Relaxed structures from a DFT study of H2 adsorbed on Mo(321) precovered with 7.2 C per nm²

They can include metastable forms and reference structures, such as a clean host or a free molecule. Learned potentials proposed many of the starting structures, and made any amorphous part.

A slab (C8H2Mo66), relaxed in rev-vdW-DF2 with the first 30 atoms held:
76
Lattice="9.9571 0 0 -1.9914 11.1768 0 0 0 25" pbc="T T F"
Mo 0 0 6
Mo 7.966 1.863 6
Mo 5.974 3.726 6
Mo 3.983 5.588 6
Mo 1.991 7.451 6
Mo 0 9.314 6
Mo 2.987 0.532 6.841
Mo 0.996 2.395 6.841
Mo 8.961 4.258 6.841
Mo 6.97 6.121 6.841
Mo 4.978 7.983 6.841
Mo 2.987 9.846 6.841
Mo 5.974 1.065 7.683
Mo 3.983 2.927 7.683
Mo 1.991 4.79 7.683
Mo 0 6.653 7.683
Mo 7.966 8.516 7.683
Mo 5.974 10.379 7.683
Mo 8.961 1.597 8.525
Mo 6.97 3.46 8.525
Mo 4.978 5.322 8.525
Mo 2.987 7.185 8.525
Mo 0.996 9.048 8.525
Mo -0.996 10.911 8.525
Mo 3.983 0.266 9.366
Mo 1.991 2.129 9.366
Mo 0 3.992 9.366
Mo 7.966 5.854 9.366
Mo 5.974 7.717 9.366
Mo 3.983 9.58 9.366
Mo 2.976 4.512 10.131
Mo 6.957 10.1 10.13
Mo 6.959 0.794 10.218
Mo 4.994 2.641 10.204
Mo 0.984 6.382 10.223
Mo -0.977 8.231 10.2
Mo 0.049 1.361 11.032
Mo 6.018 5.036 11.04
Mo 4.028 6.95 11.031
Mo 0.046 10.625 11.04
Mo 8.012 3.2 11.106
Mo 2.038 8.791 11.109
Mo 2.999 1.815 11.876
Mo 6.985 7.399 11.852
Mo 1.035 3.736 12.006
Mo -0.973 5.55 11.983
Mo 5.02 9.322 12.007
Mo 3.017 11.136 11.988
Mo 8.154 0.532 12.625
Mo 3.956 4.251 12.567
Mo 2.179 6.125 12.628
Mo 7.94 9.834 12.564
Mo 5.999 2.306 12.809
Mo 0.025 7.896 12.809
Mo 1.03 1.373 13.471
Mo 5.032 6.969 13.471
Mo 6.427 4.742 13.697
Mo 0.463 10.327 13.689
Mo 8.635 3.084 13.761
Mo 2.669 8.672 13.767
Mo 3.978 1.585 14.229
C 0.674 3.304 14.232
Mo 7.933 7.192 14.214
C 8.335 5.128 14.33
C 4.664 8.885 14.272
C 2.37 10.705 14.344
C 7.437 1.571 14.351
C 4.915 3.519 14.362
Mo 0.378 5.406 14.381
C 1.454 7.175 14.354
C -1.061 9.119 14.363
Mo 4.373 10.985 14.383
Mo 2.628 3.741 14.594
Mo 6.611 9.323 14.585
H 2.495 5.194 15.903
H 3.239 4.852 16.085

A slab (C8H2Mo66), relaxed in rev-vdW-DF2 with the first 30 atoms held:
76
Lattice="9.9571 0 0 -1.9914 11.1768 0 0 0 25" pbc="T T F"
Mo 0 0 6
Mo 7.966 1.863 6
Mo 5.974 3.726 6
Mo 3.983 5.588 6
Mo 1.991 7.451 6
Mo 0 9.314 6
Mo 2.987 0.532 6.841
Mo 0.996 2.395 6.841
Mo 8.961 4.258 6.841
Mo 6.97 6.121 6.841
Mo 4.978 7.983 6.841
Mo 2.987 9.846 6.841
Mo 5.974 1.065 7.683
Mo 3.983 2.927 7.683
Mo 1.991 4.79 7.683
Mo 0 6.653 7.683
Mo 7.966 8.516 7.683
Mo 5.974 10.379 7.683
Mo 8.961 1.597 8.525
Mo 6.97 3.46 8.525
Mo 4.978 5.322 8.525
Mo 2.987 7.185 8.525
Mo 0.996 9.048 8.525
Mo -0.996 10.911 8.525
Mo 3.983 0.266 9.366
Mo 1.991 2.129 9.366
Mo 0 3.992 9.366
Mo 7.966 5.854 9.366
Mo 5.974 7.717 9.366
Mo 3.983 9.58 9.366
Mo 6.937 10.103 10.149
Mo 6.957 0.781 10.213
Mo 5.005 2.645 10.198
Mo 2.99 4.52 10.153
Mo 0.972 6.381 10.203
Mo -1.028 8.249 10.183
Mo 0.019 1.358 11.019
Mo 8.015 3.208 11.048
Mo 4.037 6.933 10.992
Mo 0.04 10.63 11.048
Mo 6.042 5.052 11.074
Mo 2.026 8.779 11.081
Mo 3.049 1.824 11.844
Mo 1.084 3.706 11.962
Mo -0.948 5.556 11.995
Mo 6.979 7.393 12.018
Mo 4.989 9.312 11.991
Mo 2.985 11.118 11.984
Mo 4.018 4.253 12.599
Mo 7.898 9.939 12.577
Mo 8.05 0.574 12.707
Mo 6.092 2.31 12.745
Mo 2.079 6.125 12.653
Mo -0.074 7.96 12.675
Mo 1.096 1.269 13.442
Mo 8.814 3.053 13.532
Mo 4.668 6.924 13.492
Mo 6.586 4.86 13.775
Mo 2.487 8.688 13.763
Mo 0.364 10.344 13.841
Mo 4.054 1.627 14.222
C 4.485 8.857 14.202
C 0.759 3.111 14.298
C 5.095 3.521 14.289
C 8.547 4.932 14.316
C 6.533 6.89 14.302
C 1.125 7.238 14.341
C 2.337 10.745 14.286
Mo 6.554 8.94 14.42
C -1.207 9.132 14.362
Mo 4.337 10.864 14.374
Mo 0.595 5.194 14.463
Mo 8.533 6.99 14.564
Mo 2.681 3.617 14.701
H 3.242 3.107 16.444
H 3.021 3.936 16.554

A slab (C8H2Mo66), relaxed in rev-vdW-DF2 with the first 30 atoms held:
76
Lattice="9.9571 0 0 -1.9914 11.1768 0 0 0 25" pbc="T T F"
Mo 0 0 6
Mo 7.966 1.863 6
Mo 5.974 3.726 6
Mo 3.983 5.588 6
Mo 1.991 7.451 6
Mo 0 9.314 6
Mo 2.987 0.532 6.841
Mo 0.996 2.395 6.841
Mo 8.961 4.258 6.841
Mo 6.97 6.121 6.841
Mo 4.978 7.983 6.841
Mo 2.987 9.846 6.841
Mo 5.974 1.065 7.683
Mo 3.983 2.927 7.683
Mo 1.991 4.79 7.683
Mo 0 6.653 7.683
Mo 7.966 8.516 7.683
Mo 5.974 10.379 7.683
Mo 8.961 1.597 8.525
Mo 6.97 3.46 8.525
Mo 4.978 5.322 8.525
Mo 2.987 7.185 8.525
Mo 0.996 9.048 8.525
Mo -0.996 10.911 8.525
Mo 3.983 0.266 9.366
Mo 1.991 2.129 9.366
Mo 0 3.992 9.366
Mo 7.966 5.854 9.366
Mo 5.974 7.717 9.366
Mo 3.983 9.58 9.366
Mo 2.976 4.513 10.13
Mo 6.955 10.101 10.131
Mo 6.961 0.792 10.215
Mo 5.001 2.642 10.204
Mo 0.987 6.382 10.22
Mo -0.977 8.233 10.203
Mo 0.044 1.362 11.033
Mo 6.023 5.034 11.04
Mo 4.033 6.949 11.033
Mo 0.042 10.627 11.045
Mo 8.014 3.202 11.106
Mo 2.037 8.786 11.1
Mo 2.998 1.814 11.85
Mo 6.983 7.399 11.855
Mo 1.04 3.737 12.008
Mo -0.96 5.552 11.989
Mo 5.013 9.334 12.016
Mo 3.009 11.13 11.984
Mo 8.137 0.529 12.618
Mo 3.963 4.242 12.567
Mo 2.184 6.12 12.627
Mo 7.936 9.837 12.57
Mo 6.009 2.299 12.807
Mo 0.027 7.907 12.812
Mo 1.053 1.388 13.476
Mo 5.034 6.962 13.472
Mo 6.437 4.733 13.701
Mo 0.438 10.335 13.72
Mo 8.658 3.088 13.765
Mo 2.681 8.675 13.752
Mo 3.956 1.603 14.204
Mo 7.933 7.188 14.214
C 7.477 1.574 14.344
C 0.692 3.313 14.277
C 8.348 5.129 14.326
C 1.464 7.172 14.339
C 4.668 8.888 14.261
C 2.368 10.709 14.272
C 4.923 3.521 14.369
Mo 0.39 5.41 14.386
C -1.071 9.107 14.377
Mo 4.382 11.002 14.47
Mo 2.642 3.738 14.588
Mo 6.607 9.335 14.589
H 5.852 0.374 16.299
H 4.511 11.066 16.442

A slab (C8H2Mo66), relaxed in rev-vdW-DF2 with the first 30 atoms held:
76
Lattice="9.9571 0 0 -1.9914 11.1768 0 0 0 25" pbc="T T F"
Mo 0 0 6
Mo 7.966 1.863 6
Mo 5.974 3.726 6
Mo 3.983 5.588 6
Mo 1.991 7.451 6
Mo 0 9.314 6
Mo 2.987 0.532 6.841
Mo 0.996 2.395 6.841
Mo 8.961 4.258 6.841
Mo 6.97 6.121 6.841
Mo 4.978 7.983 6.841
Mo 2.987 9.846 6.841
Mo 5.974 1.065 7.683
Mo 3.983 2.927 7.683
Mo 1.991 4.79 7.683
Mo 0 6.653 7.683
Mo 7.966 8.516 7.683
Mo 5.974 10.379 7.683
Mo 8.961 1.597 8.525
Mo 6.97 3.46 8.525
Mo 4.978 5.322 8.525
Mo 2.987 7.185 8.525
Mo 0.996 9.048 8.525
Mo -0.996 10.911 8.525
Mo 3.983 0.266 9.366
Mo 1.991 2.129 9.366
Mo 0 3.992 9.366
Mo 7.966 5.854 9.366
Mo 5.974 7.717 9.366
Mo 3.983 9.58 9.366
Mo 6.948 0.781 10.195
Mo 4.951 2.641 10.16
Mo 2.964 4.49 10.18
Mo 0.98 6.376 10.228
Mo -0.969 8.24 10.206
Mo 6.961 10.112 10.154
Mo 0.04 1.348 10.969
Mo 5.979 5.056 10.981
Mo 4.021 6.948 11.027
Mo 8.015 3.195 11.095
Mo 2.052 8.791 11.093
Mo 0.071 10.631 11.063
Mo 7.008 7.43 11.862
Mo 2.988 1.789 11.984
Mo 0.973 3.73 11.983
Mo -0.982 5.53 11.981
Mo 5.054 9.315 11.997
Mo 3.008 11.143 12.012
Mo 5.943 2.386 12.613
Mo 2.186 6.069 12.639
Mo 7.981 9.897 12.591
Mo 8.028 0.586 12.668
Mo 3.966 4.209 12.67
Mo 0.082 7.934 12.824
Mo 5.006 6.847 13.441
Mo 0.64 1.392 13.457
Mo 6.546 4.865 13.46
Mo 2.72 8.618 13.719
Mo 0.567 10.511 13.778
Mo 8.404 3.091 13.962
C 2.523 1.361 14.229
C 0.479 3.328 14.161
Mo 8.038 7.213 14.218
C 1.485 7.147 14.341
C 4.706 8.705 14.254
C -0.972 9.196 14.325
C 2.541 10.615 14.346
C 6.956 1.682 14.396
C 8.316 5.153 14.444
Mo 0.368 5.405 14.403
Mo 4.539 1.485 14.477
Mo 2.471 3.404 14.496
Mo 4.54 10.774 14.464
Mo 6.661 9.209 14.592
H 2.786 4.702 15.834
H 3.465 4.142 15.932

A slab (C8H2Mo66), relaxed in rev-vdW-DF2 with the first 30 atoms held:
76
Lattice="9.9571 0 0 -1.9914 11.1768 0 0 0 25" pbc="T T F"
Mo 0 0 6
Mo 7.966 1.863 6
Mo 5.974 3.726 6
Mo 3.983 5.588 6
Mo 1.991 7.451 6
Mo 0 9.314 6
Mo 2.987 0.532 6.841
Mo 0.996 2.395 6.841
Mo 8.961 4.258 6.841
Mo 6.97 6.121 6.841
Mo 4.978 7.983 6.841
Mo 2.987 9.846 6.841
Mo 5.974 1.065 7.683
Mo 3.983 2.927 7.683
Mo 1.991 4.79 7.683
Mo 0 6.653 7.683
Mo 7.966 8.516 7.683
Mo 5.974 10.379 7.683
Mo 8.961 1.597 8.525
Mo 6.97 3.46 8.525
Mo 4.978 5.322 8.525
Mo 2.987 7.185 8.525
Mo 0.996 9.048 8.525
Mo -0.996 10.911 8.525
Mo 3.983 0.266 9.366
Mo 1.991 2.129 9.366
Mo 0 3.992 9.366
Mo 7.966 5.854 9.366
Mo 5.974 7.717 9.366
Mo 3.983 9.58 9.366
Mo 2.975 4.512 10.131
Mo 6.958 10.101 10.131
Mo 6.96 0.794 10.22
Mo 4.999 2.643 10.203
Mo 0.986 6.382 10.22
Mo -0.976 8.231 10.203
Mo 0.047 1.361 11.03
Mo 6.021 5.036 11.041
Mo 4.03 6.95 11.03
Mo 0.047 10.625 11.041
Mo 8.014 3.201 11.109
Mo 2.04 8.789 11.109
Mo 3 1.811 11.854
Mo 6.983 7.4 11.854
Mo 1.038 3.737 12.009
Mo -0.965 5.548 11.99
Mo 5.021 9.326 12.009
Mo 3.019 11.137 11.99
Mo 8.156 0.536 12.629
Mo 3.957 4.247 12.568
Mo 2.182 6.124 12.628
Mo 7.94 9.835 12.567
Mo 6 2.313 12.811
Mo 0.026 7.901 12.811
Mo 1.044 1.381 13.471
Mo 5.028 6.969 13.471
Mo 6.424 4.74 13.708
Mo 0.452 10.329 13.705
Mo 8.646 3.084 13.768
Mo 2.673 8.673 13.767
Mo 3.95 1.601 14.214
Mo 7.933 7.19 14.212
C 0.682 3.308 14.267
C 8.337 5.126 14.33
C 4.665 8.896 14.268
C 2.363 10.714 14.332
C 7.436 1.577 14.35
C 4.91 3.523 14.371
Mo 0.381 5.406 14.383
C 1.464 7.164 14.35
C -1.064 9.113 14.37
Mo 4.364 10.995 14.384
Mo 2.629 3.738 14.586
Mo 6.613 9.327 14.586
H 0.579 8.345 17.085
H 0.555 8.429 17.833
